Relaxed crystal structures

Rb5HoO4 (Pmmn), relaxed in r2SCAN+rVV10:
{"group": "Pmmn", "origin": 2, "cell": {"a": 8.38, "b": 8.909, "c": 6.54}, "sites": [["Rb", "2a", 0.25, 0.25, 0.1622], ["Rb", "8g", 0.0154, 0.561, 0.2606], ["Ho", "2b", 0.25, 0.75, 0.785], ["O", "4e", 0.25, 0.5463, 0.9614], ["O", "4f", 0.5325, 0.25, 0.387]]}

Rb2(OH)I (P4mm), relaxed in r2SCAN+rVV10:
{"group": "P4mm", "cell": {"a": 5.605, "c": 4.867}, "sites": [["Rb", "2c", 0.5, 0, 0], ["O", "1a", 0, 0, 0.0924], ["H", "1a", 0, 0, 0.2908], ["I", "1b", 0.5, 0.5, 0.5041]]}

Rb2(SeH)I (R3m), relaxed in r2SCAN+rVV10:
{"group": "R3m", "cell": {"a": 5.32, "c": 22.254}, "sites": [["Rb", "3a", 0, 0, 0.2442], ["Rb", "3a", 0, 0, 0.7607], ["I", "3a", 0, 0, 0.0026], ["Se", "3a", 0, 0, 0.5024], ["H", "3a", 0, 0, 0.5685]]}

Rb2HTeI (R3m), relaxed in r2SCAN+rVV10:
{"group": "R3m", "cell": {"a": 5.478, "c": 23.002}, "sites": [["Rb", "3a", 0, 0, 0.25], ["Rb", "3a", 0, 0, 0.7534], ["I", "3a", 0, 0, 0.0027], ["Te", "3a", 0, 0, 0.501], ["H", "3a", 0, 0, 0.5735]]}

Rb2CN2 (Immm), relaxed in r2SCAN+rVV10:
{"group": "Immm", "cell": {"a": 4.58, "b": 6.781, "c": 7.619}, "sites": [["Rb", "4i", 0, 0, 0.249], ["C", "2b", 0, 0.5, 0.5], ["N", "4h", 0, 0.318, 0.5]]}

Li2CN2 (Pnnm), relaxed in r2SCAN+rVV10:
{"group": "Pnnm", "cell": {"a": 6.049, "b": 4.975, "c": 3.4}, "sites": [["Li", "4g", 0.2, 0.4073, 0], ["C", "2a", 0, 0, 0], ["N", "4g", 0.1156, 0.7968, 0]]}

CsRb3(SeH)2I2 (R3m), relaxed in r2SCAN+rVV10:
{"group": "R3m", "cell": {"a": 5.373, "c": 45.389}, "sites": [["I", "3a", 0, 0, 0], ["Cs", "3a", 0, 0, 0.3831], ["Se", "3a", 0, 0, 0.7588], ["H", "3a", 0, 0, 0.7912], ["Rb", "3a", 0, 0, 0.1285], ["I", "3a", 0, 0, 0.5062], ["Rb", "3a", 0, 0, 0.8838], ["Se", "3a", 0, 0, 0.2531], ["H", "3a", 0, 0, 0.2855], ["Rb", "3a", 0, 0, 0.6224]]}

Rb6SiH3I5 (P3m1), relaxed in r2SCAN+rVV10:
{"group": "P3m1", "cell": {"a": 5.124, "c": 25.805}, "sites": [["Si", "1a", 0, 0, 0], ["H", "3d", 0.8536, 0.1464, 0.0315], ["Rb", "1b", "1/3", "2/3", 0.0911], ["I", "1c", "2/3", "1/3", 0.1741], ["Rb", "1a", 0, 0, 0.2567], ["I", "1b", "1/3", "2/3", 0.3391], ["Rb", "1c", "2/3", "1/3", 0.4217], ["I", "1a", 0, 0, 0.5042], ["Rb", "1b", "1/3", "2/3", 0.5868], ["I", "1c", "2/3", "1/3", 0.6692], ["Rb", "1a", 0, 0, 0.7518], ["I", "1b", "1/3", "2/3", 0.8341], ["Rb", "1c", "2/3", "1/3", 0.9165]]}

Cs3Rb5(SeH)4I4 (R3m), relaxed in r2SCAN+rVV10:
{"group": "R3m", "cell": {"a": 10.943, "c": 22.191}, "sites": [["I", "3a", 0, 0, 0], ["I", "9b", 0.4968, 0.5032, -0.0014], ["Rb", "3a", 0, 0, 0.753], ["Rb", "9b", 0.5001, 0.4999, 0.753], ["Se", "3a", 0, 0, 0.4893], ["Se", "9b", 0.5036, 0.4964, 0.491], ["H", "3a", 0, 0, 0.5555], ["H", "9b", 0.5023, 0.4977, 0.5573], ["Rb", "3a", 0, 0, 0.2358], ["Cs", "9b", 0.5, 0.5, 0.2364]]}

CsRb3(SeH)2I2 (R-3m), relaxed in r2SCAN+rVV10:
{"group": "R-3m", "cell": {"a": 5.414, "c": 44.741}, "sites": [["Cs", "3a", 0, 0, 0], ["Se", "6c", 0, 0, 0.3756], ["H", "6c", 0, 0, 0.3427], ["Rb", "6c", 0, 0, 0.7454], ["I", "6c", 0, 0, 0.1227], ["Rb", "3b", 0, 0, 0.5]]}

Cs3Rb5(SH)4I4 (R3m), relaxed in r2SCAN+rVV10:
{"group": "R3m", "cell": {"a": 10.798, "c": 21.567}, "sites": [["I", "3a", 0, 0, 0.001], ["I", "9b", 0.4972, 0.5028, 0.0005], ["Rb", "3a", 0, 0, 0.7589], ["Rb", "9b", 0.4997, 0.5003, 0.759], ["S", "3a", 0, 0, 0.4923], ["S", "9b", 0.5042, 0.4958, 0.4946], ["H", "3a", 0, 0, 0.5547], ["H", "9b", 0.5028, 0.4972, 0.5571], ["Rb", "3a", 0, 0, 0.2348], ["Cs", "9b", 0.4999, 0.5001, 0.2337]]}

Cs3Rb5(SH)4I4 (P4), relaxed in r2SCAN+rVV10:
{"group": "P4", "cell": {"a": 8.46, "c": 8.86}, "sites": [["Cs", "1a", 0, 0, 0.2525], ["Cs", "1a", 0, 0, 0.759], ["Cs", "1b", 0.5, 0.5, 0.235], ["Rb", "1b", 0.5, 0.5, 0.7738], ["Rb", "2c", 0, 0.5, 0.2499], ["Rb", "2c", 0, 0.5, 0.7635], ["S", "4d", 0.2609, 0.2422, 0.0038], ["H", "4d", 0.1011, 0.2462, 0.0022], ["I", "4d", 0.2524, 0.2551, 0.5086]]}

Cs3Rb5(SH)4I4 (R3m), relaxed in r2SCAN+rVV10:
{"group": "R3m", "cell": {"a": 10.638, "c": 22.434}, "sites": [["I", "3a", 0, 0, 0], ["I", "9b", 0.5041, 0.4959, 0.0037], ["Rb", "3a", 0, 0, 0.7709], ["Cs", "9b", 0.4994, 0.5006, 0.7686], ["S", "3a", 0, 0, 0.5134], ["S", "9b", 0.4979, 0.5021, 0.513], ["H", "3a", 0, 0, 0.5734], ["H", "9b", 0.4947, 0.5053, 0.5729], ["Rb", "3a", 0, 0, 0.2478], ["Rb", "9b", 0.499, 0.501, 0.2451]]}
